Relaxed surfaces of Sm6SbO12 (R-3)

Miller indices refer to the conventional cell with roughly a = 10.1 Å, c = 9.6 Å. A slab's termination, or an adsorbate's site, needn't be the most stable one. Unless it was free, the lattice is the bulk crystal's, which may come from another functional.

A (21-31) slab (48 O, 4 Sb and 24 Sm atoms), relaxed in r2SCAN:
76
Lattice="6.6179 0 0 2.8654 13.4756 0 0 0 27.057" pbc="T T F"
O 6.425 11.499 7.944
O 0.302 0.049 7.975
O 3.566 2.224 8.029
O 3.178 9.882 8.142
O 7.2 4.121 8.441
O 3.037 5.663 8.471
Sm 4.686 0.115 8.57
Sm 4.793 4.048 8.782
Sm 1.316 1.826 8.89
Sm 4.08 7.976 8.89
Sm 4.259 11.738 8.963
Sb 7.815 5.849 9.108
O 5.869 6.307 9.144
Sm 7.806 10.019 9.096
O 1.698 7.739 9.384
O 5.591 9.73 9.491
O 5.537 1.953 9.592
O 2.627 0.113 9.751
O 8.458 12.072 10.044
O 4.406 4.097 10.919
O 1.25 5.57 11.007
O 1.263 2.242 11.125
O 4.194 7.963 11.092
O 8.078 9.843 11.484
O 3.993 11.401 11.47
Sm 5.423 6.002 11.751
Sm 5.635 9.722 11.878
Sm 2.208 0.231 12.003
Sm 5.705 2.317 11.976
Sb 8.693 11.713 12.003
Sm 2.128 7.602 12.062
Sm 2.396 3.885 12.26
O 6.737 11.984 12.431
O 6.408 0.083 12.483
O 3.616 1.984 12.718
O 6.534 7.693 12.734
O 3.469 5.845 12.948
O 6.474 4.325 13.107
O 8.905 11.317 13.95
O 5.292 9.797 14.109
O 2.28 0.183 14.339
O 2.227 7.95 14.323
O 6.106 2.084 14.574
O 2.025 3.658 14.626
Sm 6.365 11.758 14.797
Sm 6.634 8.041 14.995
Sm 3.688 1.936 15.054
Sb 6.686 3.93 15.054
Sm 3.056 13.325 15.081
Sm 3.127 5.921 15.179
Sm 3.339 9.641 15.306
O 4.768 4.241 15.587
O 7.301 5.8 15.573
O 7.499 13.4 15.932
O 4.568 7.679 15.965
O 7.511 10.072 16.05
O 4.356 11.546 16.138
O 6.921 3.571 17.013
O 3.269 2.054 17.306
O 0.359 0.214 17.465
O 3.17 5.912 17.566
O 7.064 7.903 17.673
O 2.892 9.335 17.913
Sb 7.564 9.794 17.949
Sm 7.573 5.623 17.961
Sm 4.502 3.904 18.094
Sm 4.58 0.34 18.167
Sm 4.681 7.666 18.167
Sm 3.968 11.594 18.275
Sm 1.21 2.052 18.487
O 5.724 9.98 18.586
O 8.179 11.522 18.616
O 5.583 5.761 18.915
O 5.195 13.418 19.028
O 5.594 2.118 19.082
O 2.336 4.143 19.113

A (0001) slab (96 O, 8 Sb and 48 Sm atoms), relaxed in r2SCAN:
152
Lattice="9.8938 0 0 -0.1216 17.635 0 0 0 27.0663" pbc="T T F"
O 0.522 1.718 7.867
O 6.116 7.476 7.889
O 3.134 8.407 7.888
O 5.408 10.535 7.867
O 1.108 16.293 7.889
O 8.02 17.224 7.888
O 4.208 0.962 8.101
O 6.905 3.251 8.142
O 9.094 9.779 8.101
O 1.897 12.069 8.142
O 3.565 4.527 8.246
O 8.451 13.345 8.246
Sm 6.426 1.089 8.623
Sm 2.619 2.392 8.638
Sm 5.778 5.195 8.636
Sm 1.418 9.907 8.623
Sm 7.505 11.209 8.638
Sm 0.771 14.012 8.636
Sb 4.892 8.813 8.753
Sb -0.116 17.63 8.753
Sm 9.033 3.453 8.929
Sm 4.025 12.27 8.929
Sm 2.381 6.429 9.031
Sm 8.229 7.821 9.002
Sm 7.267 15.246 9.031
Sm 3.221 16.639 9.002
O 1.324 4.303 9.241
O 6.21 13.12 9.241
O 7.901 5.569 9.351
O 2.894 14.386 9.351
O 0.661 7.825 9.473
O 5.547 16.643 9.473
O 1.691 0.42 9.886
O 8.739 1.28 9.863
O 4.43 7.16 9.882
O 6.577 9.237 9.886
O 3.731 10.097 9.863
O 9.316 15.978 9.882
O 6.12 1.642 10.899
O 3.284 2.59 10.921
O 5.531 4.608 10.886
O 1.112 10.459 10.899
O 8.17 11.407 10.921
O 0.524 13.425 10.886
O 9.206 3.849 11.182
O 4.198 12.666 11.182
O 2.067 6.193 11.296
O 8.526 7.533 11.344
O 6.954 15.011 11.296
O 3.519 16.351 11.344
Sm 7.646 5.362 11.739
Sm 2.638 14.179 11.739
Sm 1.556 4.044 11.774
Sm 0.839 8.164 11.802
Sm 6.442 12.861 11.774
Sm 5.725 16.982 11.802
Sb 5.004 2.951 11.941
Sb -0.004 11.769 11.941
Sm 8.414 1.839 12.101
Sm 4.191 6.532 12.09
Sm 3.406 10.656 12.101
Sm 9.077 15.349 12.09
Sm 2.374 0.552 12.151
Sm 7.26 9.369 12.151
O 6.386 7.19 12.527
O 1.378 16.007 12.527
O 2.955 8.493 12.586
O 7.841 17.311 12.586
O 0.767 2.027 12.665
O 5.653 10.845 12.665
O 4.513 1.302 12.988
O 6.688 3.34 12.978
O 3.872 4.231 12.987
O 9.4 10.119 12.988
O 1.68 12.157 12.978
O 8.758 13.049 12.987
O 1.244 4.608 14.08
O 8.321 5.5 14.089
O 0.602 7.537 14.078
O 6.13 13.426 14.08
O 3.314 14.317 14.089
O 5.488 16.355 14.078
O 4.348 6.812 14.402
O 9.235 15.629 14.402
O 2.161 0.346 14.481
O 8.623 1.65 14.54
O 7.047 9.163 14.481
O 3.616 10.467 14.54
Sm 2.742 8.287 14.915
Sm 7.628 17.105 14.915
Sm 0.925 2.307 14.977
Sm 6.595 7 14.965
Sm 5.811 11.125 14.977
Sm 1.588 15.818 14.965
Sb 0.112 5.888 15.126
Sb 4.998 14.705 15.126
Sm 4.277 0.675 15.265
Sm 7.364 3.477 15.327
Sm 3.56 4.795 15.292
Sm 9.163 9.492 15.265
Sm 2.356 12.295 15.327
Sm 8.446 13.613 15.292
O 6.483 1.306 15.722
O 1.475 10.123 15.722
O 3.048 2.646 15.77
O 7.934 11.463 15.77
O 5.803 4.99 15.884
O 0.796 13.808 15.884
O 1.832 6.249 16.146
O 6.718 15.067 16.146
O 9.478 4.231 16.18
O 8.889 7.197 16.167
O 4.47 13.049 16.18
O 3.882 16.015 16.167
O 0.686 1.679 17.185
O 6.271 7.56 17.203
O 3.424 8.419 17.18
O 5.572 10.497 17.185
O 1.263 16.377 17.203
O 8.311 17.237 17.18
O 4.455 1.014 17.593
O 9.341 9.831 17.593
O 7.108 3.27 17.715
O 2.101 12.088 17.715
O 3.792 4.537 17.825
O 8.678 13.354 17.825
Sm 2.734 2.41 18.036
Sm 7.621 11.228 18.036
Sm 6.781 1.018 18.064
Sm 5.976 5.387 18.137
Sm 1.773 9.835 18.064
Sm 0.969 14.204 18.137
Sb 0.224 0.027 18.314
Sb 5.11 8.844 18.314
Sm 9.231 3.645 18.431
Sm 2.497 6.448 18.428
Sm 8.584 7.75 18.444
Sm 4.223 12.462 18.431
Sm 7.383 15.265 18.428
Sm 3.576 16.567 18.444
O 1.55 4.312 18.821
O 6.436 13.13 18.821
O 8.105 5.588 18.924
O 3.097 14.405 18.924
O 0.908 7.877 18.965
O 5.794 16.695 18.965
O 1.981 0.433 19.179
O 8.894 1.363 19.177
O 4.594 7.122 19.199
O 6.867 9.25 19.179
O 3.886 10.181 19.177
O 9.48 15.939 19.199

A (31-42) slab (120 O, 10 Sb and 60 Sm atoms), relaxed in r2SCAN:
190
Lattice="6.6179 0 0 1.1165 39.0951 0 0 0 29.0547" pbc="T T F"
O 2.098 3.877 7.824
Sm 3.111 5.705 8.662
O 4.479 7.601 8.713
O 3.117 38.908 8.821
Sm 3.063 2.066 8.906
Sm 0.163 4.099 8.9
O 3.55 35.408 8.879
O 7.26 37.357 9.024
O 4.563 4.075 9.124
O 6.973 33.263 9.166
Sb 0.162 0.044 9.433
O 4.872 0.588 9.361
O 0.963 6.212 9.359
O 3.624 31.272 9.441
Sm 4.825 37.169 9.379
O 0.706 1.983 9.487
Sm 4.692 33.57 9.77
Sm 1.433 35.187 9.821
O 3.015 10.145 9.925
O 7.009 29.672 9.926
Sm 1.462 31.642 10.462
O 5.739 35.373 10.565
Sm 4.016 11.953 10.776
O 5.39 13.831 10.843
Sm 5.017 30.002 10.822
O 6.894 25.561 10.948
O 3.003 5.867 10.964
Sm 4.08 8.38 10.959
Sm 1.074 10.285 10.994
Sm 1.31 27.929 10.97
O 2.688 33.57 10.953
O 3.192 2.457 11.055
O 0.802 22.079 11.062
O 0.439 4.346 11.188
O 4.436 24.031 11.161
O 5.469 10.303 11.265
O 2.81 29.755 11.274
O 0.233 0.059 11.35
Sb 1.061 6.288 11.373
O 4.194 19.905 11.386
O 5.688 32.161 11.444
O 1.846 12.409 11.454
Sm 2.028 24.001 11.51
Sb 5.052 25.844 11.541
O 3.097 26.295 11.533
O 5.535 27.763 11.506
O 4.504 37.699 11.479
Sm 4.631 4.244 11.607
O 5.745 6.686 11.65
O 1.699 8.172 11.556
O 0.828 18.034 11.676
Sm 1.935 20.022 11.908
Sm 4.429 0.576 12.028
Sm 5.158 21.812 11.992
O 1.437 35.936 11.996
Sm 1.134 2.203 12.106
O 4.102 16.387 12.153
Sm 5.347 18.26 12.574
O 2.781 22.092 12.629
O 5.534 2.421 12.742
Sm 5.853 36.103 12.78
Sm 2.535 37.696 12.864
Sm 2.059 16.644 12.976
O 1.219 31.696 12.969
O 3.898 12.071 13.061
Sm 5.024 14.544 13.093
O 6.486 20.294 13.139
O 2.484 0.664 13.23
O 4.163 8.654 13.237
O 1.425 28.246 13.15
O 5.299 30.176 13.217
Sm 2.313 34.08 13.155
O 1.253 6.225 13.343
O 1.365 10.518 13.281
Sb 5.923 32.11 13.437
Sb 1.943 12.492 13.459
O 5.114 25.864 13.462
O 2.613 14.378 13.642
O 2.823 18.808 13.646
O 1.622 24.39 13.632
Sm 2.863 30.125 13.617
O 6.516 33.998 13.628
O 3.764 35.902 13.599
O 6.602 38.292 13.629
O 4.313 4.757 13.743
O 6.497 16.28 13.67
Sm 5.547 10.51 13.778
O 6.635 12.82 13.805
O 3.968 32.439 13.823
Sm 5.376 6.821 14.068
Sm 2.655 26.433 14.089
Sm 5.971 28.062 14.129
Sm 2.091 8.391 14.179
O 5.118 22.601 14.154
O 1.246 2.968 14.251
O 3.763 28.248 14.803
Sm 5.656 3.154 14.925
O 6.509 8.615 14.901
Sm 2.918 22.825 14.876
Sm 2.354 4.783 14.966
Sm 6.25 24.395 14.986
O 2.157 37.872 15.232
O 4.992 18.396 15.25
Sm 6.08 20.706 15.277
O 7.314 26.459 15.312
Sm 2.146 1.091 15.438
O 3.387 6.826 15.423
O 2.186 12.408 15.409
O 5.13 14.936 15.384
O 2.396 16.838 15.413
O 6.141 32.019 15.425
O 6.227 36.314 15.427
O 2.361 34.41 15.455
O 6.513 5.353 15.593
Sb 3.066 18.724 15.596
Sb 6.82 38.201 15.618
O 3.756 24.991 15.712
O 6.328 1.04 15.838
O 3.644 20.698 15.774
O 0.846 22.562 15.817
O 2.524 30.552 15.825
O 3.584 2.97 15.905
O 5.14 10.922 15.916
Sm 3.812 36.231 15.9
Sm 6.602 16.672 15.962
O 1.111 19.145 15.994
Sm 2.95 14.572 16.079
O 4.907 38.615 16.086
Sm 3.59 32.615 16.191
O 6.093 28.795 16.312
Sm 6.89 34.208 16.275
O 2.228 9.124 16.426
Sm 6.28 12.956 16.481
O 0.907 14.829 16.902
Sm 3.875 29.014 16.948
Sm 7.198 30.64 17.027
Sm 6.469 9.405 17.062
Sm 3.074 11.194 17.147
O 4.688 34.376 17.059
O 4.181 13.182 17.378
O 5.882 24.53 17.405
Sm 6.996 26.972 17.448
O 6.091 3.453 17.549
O 1.912 4.921 17.521
Sb 6.574 5.372 17.514
Sm 2.981 7.215 17.545
O 3.31 23.044 17.498
O 3.163 18.807 17.601
O 1.622 32.612 17.576
O 7.055 38.15 17.611
O 0.815 11.311 17.668
Sb 3.948 24.928 17.682
O 4.775 31.157 17.705
O 2.198 1.461 17.781
O 6.158 20.913 17.79
O 0.573 7.185 17.893
O 4.57 26.87 17.866
O 4.207 9.137 17.993
O 1.817 28.759 18
Sm 3.699 3.287 18.085
O 4.733 5.655 18.107
Sm 3.935 20.931 18.061
Sm 0.929 22.836 18.096
O 2.006 25.349 18.091
O 3.438 36.742 18.102
Sm 6.61 1.214 18.233
O 6.237 17.385 18.212
Sm 0.993 19.263 18.279
O 7.004 34.938 18.49
Sm 4.664 38.67 18.593
O 4.618 1.545 19.129
O 1.994 21.071 19.13
Sm 4.692 35.124 19.234
Sm 1.433 36.741 19.285
O 4.302 29.233 19.568
Sb 4.847 31.172 19.622
O 2.501 39.039 19.614
O 4.046 25.004 19.696
O 6.755 30.628 19.694
Sm 1.3 33.142 19.675
O 7.064 27.141 19.931
O 5.77 37.048 19.889
O 5.483 32.954 20.031
Sm 1.946 29.15 20.149
Sm 4.846 27.117 20.155
O 3.008 31.403 20.233
O 2.576 34.903 20.175
O 7.147 23.615 20.341
Sm 1.898 25.511 20.393
O 2.91 27.34 21.23
